Relaxed structures from a DFT study of HfBr4 adsorbed on bare TiN(100)

They can include metastable forms and reference structures, such as a clean host or a free molecule. Learned potentials proposed many of the starting structures, and made any amorphous part.

A slab (Br4HfN52Ti52), relaxed in rev-vdW-DF2 with the first 52 atoms held:
109
Lattice="10.7851 0 0 0 10.7851 0 0 0 27.0378" pbc="T T F"
N 0 0 5.007
Ti 2.074 0.415 5.007
N 4.148 0.829 5.007
Ti 6.222 1.245 5.007
N 8.297 1.659 5.007
Ti 10.37 2.074 5.007
N 1.659 2.489 5.007
Ti 3.733 2.904 5.007
N 5.807 3.319 5.007
Ti 7.881 3.733 5.007
N 9.955 4.148 5.007
Ti 1.245 4.563 5.007
N 3.319 4.978 5.007
Ti 5.393 5.393 5.007
N 7.466 5.807 5.007
Ti 9.54 6.222 5.007
N 0.829 6.637 5.007
Ti 2.904 7.052 5.007
N 4.978 7.466 5.007
Ti 7.052 7.881 5.007
N 9.126 8.297 5.007
Ti 0.415 8.711 5.007
N 2.489 9.126 5.007
Ti 4.563 9.54 5.007
N 6.637 9.955 5.007
Ti 8.711 10.37 5.007
Ti 0 0 7.122
N 2.074 0.415 7.122
Ti 4.148 0.829 7.122
N 6.222 1.245 7.122
Ti 8.297 1.659 7.122
N 10.37 2.074 7.122
Ti 1.659 2.489 7.122
N 3.733 2.904 7.122
Ti 5.807 3.319 7.122
N 7.881 3.733 7.122
Ti 9.955 4.148 7.122
N 1.245 4.563 7.122
Ti 3.319 4.978 7.122
N 5.393 5.393 7.122
Ti 7.466 5.807 7.122
N 9.54 6.222 7.122
Ti 0.829 6.637 7.122
N 2.904 7.052 7.122
Ti 4.978 7.466 7.122
N 7.052 7.881 7.122
Ti 9.126 8.297 7.122
N 0.415 8.711 7.122
Ti 2.489 9.126 7.122
N 4.563 9.54 7.122
Ti 6.637 9.955 7.122
N 8.711 10.37 7.122
Ti 2.079 0.422 9.22
N 4.151 0.827 9.248
Ti 6.224 1.222 9.229
N 8.297 1.659 9.248
Ti 10.377 2.07 9.22
N 1.659 2.489 9.244
Ti 3.726 2.909 9.22
N 5.806 3.319 9.248
Ti 7.879 3.755 9.229
N 9.953 4.151 9.248
Ti 1.239 4.555 9.22
N 3.321 4.981 9.248
Ti 5.408 5.423 9.237
Ti 9.51 6.236 9.237
N 0.829 6.636 9.247
Ti 2.926 7.053 9.229
Ti 0.393 8.709 9.229
N 2.489 9.127 9.247
Ti 4.593 9.526 9.237
Ti 8.696 10.341 9.237
N 10.782 10.782 9.248
N 7.461 5.817 9.268
N 4.988 7.471 9.268
N 9.116 8.29 9.269
N 6.642 9.945 9.268
Ti 7.051 7.881 9.438
Ti 0.003 0.018 11.236
Ti 4.129 0.833 11.237
Ti 8.312 1.677 11.233
Ti 1.659 2.489 11.24
Ti 5.792 3.3 11.233
Ti 9.975 4.145 11.237
Ti 3.315 4.959 11.237
Ti 0.847 6.623 11.233
Ti 2.472 9.14 11.233
N 6.212 1.28 11.346
N 7.892 3.698 11.346
Ti 7.48 5.705 11.348
N 2.868 7.042 11.346
Ti 4.876 7.453 11.348
Ti 9.227 8.31 11.348
N 0.45 8.721 11.346
Ti 6.623 10.057 11.348
N 2.073 0.421 11.385
N 10.377 2.075 11.385
N 3.727 2.902 11.385
N 1.246 4.556 11.385
N 5.375 5.37 11.355
N 9.563 6.204 11.355
N 4.541 9.558 11.355
N 8.729 10.393 11.355
N 7.052 7.881 11.564
Hf 7.052 7.881 13.605
Br 7.548 5.367 14.101
Br 4.538 7.381 14.101
Br 9.566 8.379 14.102
Br 6.554 10.396 14.1

A slab (Br4HfN52Ti52), relaxed in vdW-DF2 with the first 52 atoms held:
109
Lattice="11.0371 0 0 0 11.0371 0 0 0 27.6696" pbc="T T F"
N 0 0 5.124
Ti 2.122 0.424 5.124
N 4.245 0.849 5.124
Ti 6.367 1.274 5.124
N 8.491 1.698 5.124
Ti 10.613 2.122 5.124
N 1.698 2.547 5.124
Ti 3.821 2.972 5.124
N 5.943 3.396 5.124
Ti 8.065 3.821 5.124
N 10.188 4.245 5.124
Ti 1.274 4.67 5.124
N 3.396 5.094 5.124
Ti 5.519 5.519 5.124
N 7.641 5.943 5.124
Ti 9.763 6.367 5.124
N 0.849 6.792 5.124
Ti 2.972 7.217 5.124
N 5.094 7.641 5.124
Ti 7.217 8.065 5.124
N 9.339 8.491 5.124
Ti 0.424 8.915 5.124
N 2.547 9.339 5.124
Ti 4.67 9.763 5.124
N 6.792 10.188 5.124
Ti 8.915 10.613 5.124
Ti 0 0 7.288
N 2.122 0.424 7.288
Ti 4.245 0.849 7.288
N 6.367 1.274 7.288
Ti 8.491 1.698 7.288
N 10.613 2.122 7.288
Ti 1.698 2.547 7.288
N 3.821 2.972 7.288
Ti 5.943 3.396 7.288
N 8.065 3.821 7.288
Ti 10.188 4.245 7.288
N 1.274 4.67 7.288
Ti 3.396 5.094 7.288
N 5.519 5.519 7.288
Ti 7.641 5.943 7.288
N 9.763 6.367 7.288
Ti 0.849 6.792 7.288
N 2.972 7.217 7.288
Ti 5.094 7.641 7.288
N 7.217 8.065 7.288
Ti 9.339 8.491 7.288
N 0.424 8.915 7.288
Ti 2.547 9.339 7.288
N 4.67 9.763 7.288
Ti 6.792 10.188 7.288
N 8.915 10.613 7.288
Ti 2.128 0.433 9.43
Ti 6.37 1.244 9.449
Ti 10.622 2.117 9.43
Ti 3.812 2.977 9.43
Ti 8.062 3.849 9.449
Ti 1.268 4.66 9.43
Ti 3.001 7.218 9.449
Ti 0.396 8.912 9.449
N 4.247 0.844 9.471
N 8.491 1.698 9.472
N 1.698 2.547 9.466
N 5.941 3.396 9.472
N 10.186 4.25 9.471
N 3.401 5.097 9.471
Ti 5.541 5.561 9.465
N 7.635 5.955 9.5
Ti 9.721 6.389 9.465
N 0.849 6.791 9.471
N 5.107 7.647 9.5
N 9.326 8.483 9.501
N 2.546 9.34 9.471
Ti 4.711 9.742 9.465
N 6.799 10.175 9.5
Ti 8.892 10.572 9.465
N 11.032 11.035 9.471
Ti 7.216 8.065 9.709
Ti 11.035 0.033 11.5
Ti 4.211 0.847 11.501
Ti 8.516 1.734 11.496
Ti 1.698 2.547 11.505
Ti 5.917 3.359 11.496
Ti 10.223 4.247 11.501
Ti 3.398 5.06 11.501
Ti 0.885 6.768 11.496
Ti 2.512 9.364 11.496
N 2.118 0.434 11.637
N 6.355 1.311 11.607
N 10.622 2.126 11.637
N 3.811 2.967 11.637
N 8.078 3.784 11.607
N 1.278 4.66 11.637
N 5.499 5.491 11.615
Ti 7.65 5.801 11.626
N 9.791 6.347 11.615
N 2.934 7.205 11.607
Ti 4.952 7.632 11.626
Ti 9.481 8.499 11.626
N 0.461 8.927 11.607
N 4.642 9.783 11.615
Ti 6.782 10.329 11.626
N 8.934 10.64 11.615
N 7.217 8.065 11.914
Hf 7.217 8.065 13.967
Br 7.713 5.495 14.488
Br 4.646 7.566 14.488
Br 9.787 8.562 14.489
Br 6.72 10.637 14.487
